Relaxed surfaces of BaV3O8 (P21/m)

Miller indices refer to the conventional cell with roughly a = 7.4 Å, b = 5.5 Å, c = 8.2 Å, beta = 107.1°. A slab's termination, or an adsorbate's site, needn't be the most stable one. Unless it was free, the lattice is the bulk crystal's, which may come from another functional.

A (10-1) slab with H added as an adsorbate (8 Ba, 1 H, 64 O and 24 V atoms, net moment 1 μB), relaxed in r2SCAN+U with the first 26 atoms held:
97
Lattice="5.5423 0 0 0 18.6256 0 0 0 30.2991" pbc="T T F"
O 4.213 1.026 5.967
O 4.094 10.337 5.966
V 4.194 1.43 7.489
V 4.115 10.742 7.489
O 4.148 3.213 7.883
O 4.161 12.525 7.881
O 0.015 0.513 8.4
O 2.848 0.46 8.378
O 2.751 9.826 8.4
O 5.46 9.772 8.378
V 1.443 0.714 9.355
V 4.165 4.158 9.373
V 1.323 10.026 9.355
V 4.144 13.471 9.371
O 5.443 5.205 9.512
O 2.866 14.518 9.51
O 2.842 5.136 9.596
O 5.466 14.449 9.593
Ba 4.096 7.571 9.816
Ba 4.212 16.883 9.815
O 1.486 2.155 10.096
O 1.28 11.468 10.095
O 1.349 8.61 10.504
O 1.418 17.922 10.503
O 4.28 3.021 10.729
O 4.029 12.335 10.727
O 4.186 0.315 11.431
O 4.123 9.632 11.441
Ba 1.34 4.321 11.776
Ba 1.425 13.644 11.793
V 4.176 1.83 12.047
V 4.131 11.15 12.056
O 2.693 6.926 12.242
O 5.491 6.944 12.207
V 1.329 7.977 12.178
O 2.813 16.258 12.247
V 1.436 17.289 12.192
O 0.074 16.241 12.28
O 4.103 4.732 12.815
O 2.75 2.104 12.945
O 4.203 14.048 12.881
O 0.01 2.093 13.026
O 0.017 11.422 12.955
O 2.753 11.41 13.034
V 4.116 6.236 13.45
O 1.332 9.072 13.386
O 1.432 18.396 13.396
V 4.192 15.548 13.529
V 1.421 1.703 14.307
V 1.344 11.012 14.324
O 4.105 8.155 14.373
O 4.205 17.523 14.375
O 5.529 5.827 14.739
O 2.793 5.817 14.828
O 2.796 15.181 14.84
O 5.507 15.169 14.919
O 1.433 3.202 14.958
O 1.337 12.496 15.009
O 2.848 1.026 15.53
O 2.72 10.272 15.547
O 5.462 10.293 15.515
O 0.038 1.012 15.563
V 4.1 9.25 15.586
V 4.208 18.602 15.592
V 1.362 6.094 15.714
V 1.406 15.459 15.821
Ba 4.198 3.624 15.995
Ba 4.108 12.947 16.032
O 1.351 7.619 16.299
O 1.409 17.015 16.377
O 1.249 4.942 17.074
O 1.487 14.375 17.186
O 4.118 8.604 17.264
O 4.187 17.975 17.284
O 4.042 5.765 17.714
Ba 1.443 0.432 17.938
Ba 1.319 9.631 17.926
O 4.246 15.146 17.862
O 2.692 2.837 18.203
O 0.015 12.034 18.165
O 2.705 11.966 18.226
O 0.092 2.765 18.292
V 1.369 3.813 18.431
V 4.088 7.216 18.433
V 1.38 12.965 18.402
V 4.211 16.631 18.48
O 5.516 7.427 19.388
O 2.683 7.485 19.408
O 2.788 16.894 19.443
O 0.071 16.942 19.462
O 1.387 4.745 19.933
O 1.383 14.139 20.057
V 1.339 6.528 20.315
V 1.422 16.036 20.357
H 1.365 13.637 20.878
O 1.319 6.96 21.835
O 1.442 16.468 21.873

A (10-1) slab with H added as an adsorbate (8 Ba, 1 H, 64 O and 24 V atoms, net moment 1 μB), relaxed in r2SCAN+U with the first 26 atoms held:
97
Lattice="5.5423 0 0 0 18.6256 0 0 0 30.2991" pbc="T T F"
O 4.213 1.026 5.967
O 4.094 10.337 5.966
V 4.194 1.43 7.489
V 4.115 10.742 7.489
O 4.148 3.213 7.883
O 4.161 12.525 7.881
O 0.015 0.513 8.4
O 2.848 0.46 8.378
O 2.751 9.826 8.4
O 5.46 9.772 8.378
V 1.443 0.714 9.355
V 4.165 4.158 9.373
V 1.323 10.026 9.355
V 4.144 13.471 9.371
O 5.443 5.205 9.512
O 2.866 14.518 9.51
O 2.842 5.136 9.596
O 5.466 14.449 9.593
Ba 4.096 7.571 9.816
Ba 4.212 16.883 9.815
O 1.486 2.155 10.096
O 1.28 11.468 10.095
O 1.349 8.61 10.504
O 1.418 17.922 10.503
O 4.28 3.021 10.729
O 4.029 12.335 10.727
O 4.084 0.306 11.416
O 4.092 9.605 11.402
Ba 1.333 4.313 11.787
Ba 1.435 13.612 11.795
V 4.148 1.819 12.041
V 4.148 11.116 12.028
O 2.733 6.938 12.217
V 1.359 7.976 12.181
O 2.81 16.199 12.245
O 0.055 16.29 12.232
V 1.455 17.287 12.183
O 5.529 6.939 12.253
O 0.042 2.035 12.93
O 4.136 4.741 12.862
O 0.054 11.34 12.889
O 2.783 2.115 13.026
O 2.803 11.399 13.038
O 4.402 14.078 13.038
O 1.379 9.063 13.401
O 1.432 18.374 13.397
V 4.113 6.253 13.477
V 4.239 15.636 13.517
V 1.348 1.722 14.32
V 1.367 10.997 14.302
O 4.104 8.203 14.396
O 4.028 17.546 14.352
O 2.703 5.882 14.769
O 1.288 12.536 14.838
O 2.811 15.077 14.806
O 1.318 3.244 14.911
O 5.441 5.872 14.857
O 0.076 15.563 14.944
O 5.445 1.045 15.495
O 5.49 10.327 15.533
V 4.069 0.006 15.59
O 2.676 1.033 15.629
V 4.117 9.291 15.612
O 2.743 10.341 15.581
V 1.33 6.137 15.749
V 1.504 15.424 15.828
Ba 4.019 3.653 16.02
Ba 4.173 12.908 16.002
O 1.345 7.653 16.366
O 1.926 16.79 16.737
O 1.218 14.104 16.964
O 1.449 4.946 17.073
O 4.277 17.967 17.199
O 4.131 8.657 17.289
O 4.197 5.808 17.722
O 3.927 14.969 17.701
Ba 1.108 0.427 17.996
Ba 1.37 9.684 18.004
V 3.529 16.488 18.14
O 5.485 2.889 18.219
O 2.543 2.754 18.32
O 0.023 12.011 18.262
O 2.624 12.092 18.285
V 1.292 3.831 18.444
V 1.293 13.07 18.421
V 4.147 7.253 18.452
O 0.004 7.518 19.437
O 2.715 7.46 19.402
O 2.24 16.926 19.355
O 4.938 16.833 19.599
O 1.208 14.089 19.844
O 1.293 4.778 19.935
V 1.353 6.557 20.325
V 1.009 15.869 20.302
H 4.384 17.009 20.372
O 1.381 6.967 21.847
O 1.035 16.263 21.833

A (10-1) slab with H added as an adsorbate (8 Ba, 1 H, 64 O and 24 V atoms, net moment 1 μB), relaxed in r2SCAN+U with the first 26 atoms held:
97
Lattice="5.5423 0 0 0 18.6256 0 0 0 30.2991" pbc="T T F"
O 4.213 1.026 5.967
O 4.094 10.337 5.966
V 4.194 1.43 7.489
V 4.115 10.742 7.489
O 4.148 3.213 7.883
O 4.161 12.525 7.881
O 0.015 0.513 8.4
O 2.848 0.46 8.378
O 2.751 9.826 8.4
O 5.46 9.772 8.378
V 1.443 0.714 9.355
V 4.165 4.158 9.373
V 1.323 10.026 9.355
V 4.144 13.471 9.371
O 5.443 5.205 9.512
O 2.866 14.518 9.51
O 2.842 5.136 9.596
O 5.466 14.449 9.593
Ba 4.096 7.571 9.816
Ba 4.212 16.883 9.815
O 1.486 2.155 10.096
O 1.28 11.468 10.095
O 1.349 8.61 10.504
O 1.418 17.922 10.503
O 4.28 3.021 10.729
O 4.029 12.335 10.727
O 4.19 0.314 11.435
O 4.121 9.627 11.432
Ba 1.343 4.327 11.792
Ba 1.425 13.627 11.784
V 4.18 1.83 12.052
V 4.129 11.142 12.051
O 5.493 6.945 12.225
V 1.329 7.978 12.186
O 2.819 16.264 12.218
V 1.438 17.293 12.182
O 2.693 6.931 12.257
O 0.073 16.246 12.253
O 4.205 14.053 12.834
O 4.099 4.737 12.858
O 0.012 2.088 13.034
O 2.755 2.097 12.953
O 0.011 11.41 12.954
O 2.754 11.399 13.032
O 1.331 9.074 13.398
O 1.436 18.387 13.394
V 4.116 6.246 13.491
V 4.194 15.556 13.468
V 1.426 1.694 14.321
V 1.342 11.002 14.324
O 4.102 8.191 14.377
O 4.204 17.488 14.403
O 5.515 5.853 14.786
O 5.524 15.148 14.841
O 2.782 15.159 14.759
O 2.791 5.849 14.87
O 1.436 3.197 14.96
O 1.332 12.507 14.962
O 2.849 1.009 15.543
O 5.46 10.318 15.547
O 0.053 0.984 15.57
V 4.097 9.267 15.605
O 2.719 10.3 15.578
V 4.213 18.586 15.611
V 1.408 15.417 15.738
V 1.357 6.11 15.779
Ba 4.202 3.664 15.944
Ba 4.11 12.925 16.002
O 1.418 16.938 16.346
O 1.338 7.628 16.399
O 1.258 4.93 17.082
O 1.516 14.24 17.073
O 4.111 8.606 17.27
O 4.194 17.96 17.295
O 4.266 15.101 17.701
O 4.017 5.747 17.849
Ba 1.456 0.342 17.959
Ba 1.311 9.69 17.975
O 0.068 12.134 18.205
O 0.018 2.696 18.291
O 2.727 2.753 18.325
O 2.67 12.055 18.288
V 1.395 13.104 18.429
V 4.223 16.542 18.44
V 1.495 3.876 18.544
V 4.072 7.247 18.48
H 4.755 2.793 18.825
O 5.488 7.516 19.434
O 2.671 7.58 19.439
O 2.795 16.746 19.395
O 0.088 16.802 19.415
O 1.382 14.051 19.921
O 1.379 4.882 19.993
V 1.431 15.832 20.31
V 1.324 6.66 20.381
O 1.45 16.247 21.831
O 1.298 7.114 21.894

A (10-1) slab with H added as an adsorbate (8 Ba, 1 H, 64 O and 24 V atoms, net moment 1 μB), relaxed in r2SCAN+U with the first 26 atoms held:
97
Lattice="5.5423 0 0 0 18.6256 0 0 0 30.2991" pbc="T T F"
O 4.213 1.026 5.967
O 4.094 10.337 5.966
V 4.194 1.43 7.489
V 4.115 10.742 7.489
O 4.148 3.213 7.883
O 4.161 12.525 7.881
O 0.015 0.513 8.4
O 2.848 0.46 8.378
O 2.751 9.826 8.4
O 5.46 9.772 8.378
V 1.443 0.714 9.355
V 4.165 4.158 9.373
V 1.323 10.026 9.355
V 4.144 13.471 9.371
O 5.443 5.205 9.512
O 2.866 14.518 9.51
O 2.842 5.136 9.596
O 5.466 14.449 9.593
Ba 4.096 7.571 9.816
Ba 4.212 16.883 9.815
O 1.486 2.155 10.096
O 1.28 11.468 10.095
O 1.349 8.61 10.504
O 1.418 17.922 10.503
O 4.28 3.021 10.729
O 4.029 12.335 10.727
O 4.192 0.313 11.433
O 4.12 9.625 11.432
Ba 1.343 4.332 11.792
Ba 1.424 13.617 11.784
V 4.181 1.829 12.049
V 4.129 11.14 12.053
O 5.494 6.946 12.219
V 1.33 7.98 12.184
O 2.818 16.265 12.22
V 1.437 17.293 12.182
O 2.693 6.931 12.251
O 0.072 16.248 12.254
O 4.205 14.053 12.836
O 4.102 4.741 12.857
O 0.011 2.086 13.034
O 2.757 2.094 12.952
O 0.01 11.408 12.956
O 2.755 11.398 13.034
O 1.332 9.071 13.399
O 1.436 18.388 13.396
V 4.116 6.256 13.483
V 4.194 15.556 13.469
V 1.426 1.688 14.318
V 1.342 11 14.334
O 4.102 8.177 14.379
O 4.203 17.494 14.405
O 5.523 5.851 14.773
O 2.781 15.161 14.76
O 5.523 15.151 14.843
O 1.438 3.196 14.95
O 2.788 5.844 14.857
O 1.331 12.511 14.961
O 0.053 0.988 15.576
O 2.849 1.013 15.55
V 4.098 9.255 15.612
O 2.715 10.3 15.586
O 5.464 10.316 15.557
V 4.212 18.589 15.615
V 1.407 15.419 15.738
V 1.359 6.099 15.767
Ba 4.216 3.655 15.908
Ba 4.109 12.91 15.994
O 1.419 16.94 16.348
O 1.339 7.604 16.41
O 1.245 4.899 17.063
O 1.514 14.245 17.076
O 4.107 8.58 17.248
O 4.194 17.963 17.299
O 4.264 15.101 17.701
O 3.983 5.699 17.769
Ba 1.314 9.698 17.949
Ba 1.449 0.334 17.963
O 0.068 12.137 18.205
O 0.025 2.713 18.315
O 2.669 12.06 18.29
O 2.721 2.76 18.367
V 1.394 13.108 18.43
V 4.22 16.541 18.441
V 1.5 3.891 18.532
V 4.069 7.177 18.462
H 4.769 2.814 18.858
O 2.791 16.747 19.396
O 0.085 16.803 19.417
O 5.501 7.53 19.481
O 2.656 7.597 19.489
O 1.379 14.054 19.925
O 1.372 4.974 19.964
V 1.324 6.718 20.301
V 1.428 15.833 20.312
O 1.314 7.025 21.848
O 1.448 16.248 21.833

A (10-1) slab with H added as an adsorbate (8 Ba, 1 H, 64 O and 24 V atoms, net moment 1 μB), relaxed in r2SCAN+U with the first 26 atoms held:
97
Lattice="5.5423 0 0 0 18.6256 0 0 0 30.2991" pbc="T T F"
O 4.213 1.026 5.967
O 4.094 10.337 5.966
V 4.194 1.43 7.489
V 4.115 10.742 7.489
O 4.148 3.213 7.883
O 4.161 12.525 7.881
O 0.015 0.513 8.4
O 2.848 0.46 8.378
O 2.751 9.826 8.4
O 5.46 9.772 8.378
V 1.443 0.714 9.355
V 4.165 4.158 9.373
V 1.323 10.026 9.355
V 4.144 13.471 9.371
O 5.443 5.205 9.512
O 2.866 14.518 9.51
O 2.842 5.136 9.596
O 5.466 14.449 9.593
Ba 4.096 7.571 9.816
Ba 4.212 16.883 9.815
O 1.486 2.155 10.096
O 1.28 11.468 10.095
O 1.349 8.61 10.504
O 1.418 17.922 10.503
O 4.28 3.021 10.729
O 4.029 12.335 10.727
O 4.185 0.313 11.434
O 4.125 9.625 11.429
Ba 1.34 4.32 11.787
Ba 1.425 13.629 11.787
V 4.132 11.14 12.049
V 4.175 1.829 12.051
O 5.492 6.949 12.221
V 1.33 7.98 12.183
O 2.816 16.264 12.225
V 1.436 17.294 12.185
O 2.695 6.932 12.254
O 0.071 16.248 12.256
O 4.106 4.741 12.849
O 4.204 14.056 12.844
O 0.015 11.408 12.949
O 0.007 2.085 13.033
O 2.749 2.098 12.951
O 2.755 11.394 13.026
O 1.334 9.072 13.397
O 1.432 18.389 13.398
V 4.116 6.249 13.476
V 4.193 15.559 13.479
V 1.42 1.695 14.321
V 1.346 11.009 14.322
O 4.106 8.181 14.4
O 4.203 17.499 14.401
O 2.786 5.847 14.85
O 5.528 5.86 14.77
O 2.785 15.174 14.776
O 5.522 15.163 14.854
O 1.431 3.199 14.957
O 1.336 12.514 14.952
O 2.843 1.01 15.544
O 5.467 10.321 15.543
O 0.044 0.992 15.579
V 4.102 9.275 15.613
O 2.722 10.303 15.574
V 4.206 18.589 15.615
V 1.361 6.116 15.75
V 1.407 15.429 15.753
Ba 4.196 3.629 16.011
Ba 4.121 12.942 16.047
O 1.352 7.632 16.367
O 1.415 16.944 16.375
O 1.255 4.924 17.076
O 1.503 14.235 17.072
O 4.12 8.644 17.294
O 4.184 17.96 17.298
O 4.048 5.79 17.709
O 4.253 15.107 17.76
Ba 1.44 0.377 17.977
Ba 1.325 9.698 17.98
O 2.695 2.81 18.208
O 0.076 12.111 18.215
O 0.094 2.741 18.295
O 2.678 12.039 18.283
V 1.372 3.789 18.431
V 4.092 7.233 18.445
V 1.402 13.097 18.433
V 4.214 16.564 18.467
O 5.518 7.431 19.402
O 2.687 7.487 19.423
O 0.075 16.835 19.44
O 2.8 16.779 19.438
O 1.391 4.732 19.923
O 1.399 14.022 19.912
V 1.342 6.516 20.313
V 1.42 15.831 20.317
O 1.323 6.923 21.837
O 1.301 16.169 22.081
H 2.041 16.036 22.684

A (10-1) slab (8 Ba, 64 O and 24 V atoms), relaxed in r2SCAN+U with the first 26 atoms held:
96
Lattice="5.5423 0 0 0 18.6256 0 0 0 30.2991" pbc="T T F"
O 4.213 1.026 5.967
O 4.094 10.337 5.966
V 4.194 1.43 7.489
V 4.115 10.742 7.489
O 4.148 3.213 7.883
O 4.161 12.525 7.881
O 0.015 0.513 8.4
O 2.848 0.46 8.378
O 2.751 9.826 8.4
O 5.46 9.772 8.378
V 1.443 0.714 9.355
V 4.165 4.158 9.373
V 1.323 10.026 9.355
V 4.144 13.471 9.371
O 5.443 5.205 9.512
O 2.866 14.518 9.51
O 2.842 5.136 9.596
O 5.466 14.449 9.593
Ba 4.096 7.571 9.816
Ba 4.212 16.883 9.815
O 1.486 2.155 10.096
O 1.28 11.468 10.095
O 1.349 8.61 10.504
O 1.418 17.922 10.503
O 4.28 3.021 10.729
O 4.029 12.335 10.727
O 4.187 0.312 11.432
O 4.123 9.626 11.432
Ba 1.341 4.319 11.79
Ba 1.424 13.629 11.785
V 4.177 1.828 12.051
V 4.131 11.141 12.051
O 5.491 6.951 12.222
V 1.33 7.981 12.184
O 2.815 16.264 12.221
V 1.435 17.294 12.183
O 2.694 6.934 12.255
O 0.07 16.247 12.255
O 4.103 4.741 12.844
O 4.198 14.056 12.846
O 2.75 2.095 12.95
O 0.008 2.084 13.032
O 0.012 11.41 12.954
O 2.755 11.397 13.03
O 1.333 9.075 13.397
O 1.432 18.386 13.397
V 4.116 6.247 13.477
V 4.191 15.562 13.475
V 1.421 1.693 14.323
V 1.344 11.006 14.325
O 4.105 8.177 14.404
O 4.204 17.498 14.402
O 2.784 5.845 14.848
O 5.526 5.854 14.769
O 2.778 15.176 14.769
O 5.52 15.158 14.848
O 1.434 3.2 14.952
O 1.336 12.512 14.955
O 2.843 1.01 15.546
O 5.466 10.319 15.545
O 0.045 0.993 15.581
V 4.101 9.272 15.616
O 2.721 10.302 15.577
V 4.207 18.589 15.617
V 1.359 6.11 15.75
V 1.403 15.429 15.748
Ba 4.195 3.621 16.012
Ba 4.113 12.939 16.014
O 1.349 7.625 16.369
O 1.409 16.945 16.366
O 1.258 4.915 17.071
O 1.507 14.237 17.073
O 4.119 8.643 17.296
O 4.187 17.958 17.298
O 4.049 5.784 17.704
O 4.256 15.101 17.707
Ba 1.441 0.369 17.992
Ba 1.326 9.683 17.979
O 2.696 2.803 18.209
O 0.072 12.119 18.204
O 0.096 2.733 18.293
O 2.674 12.052 18.286
V 1.373 3.781 18.43
V 4.094 7.225 18.445
V 1.394 13.098 18.427
V 4.218 16.543 18.446
O 5.523 7.424 19.399
O 2.691 7.48 19.424
O 2.794 16.745 19.405
O 0.085 16.797 19.417
O 1.391 4.728 19.919
O 1.379 14.043 19.917
V 1.344 6.511 20.312
V 1.427 15.825 20.311
O 1.321 6.917 21.834
O 1.441 16.233 21.832
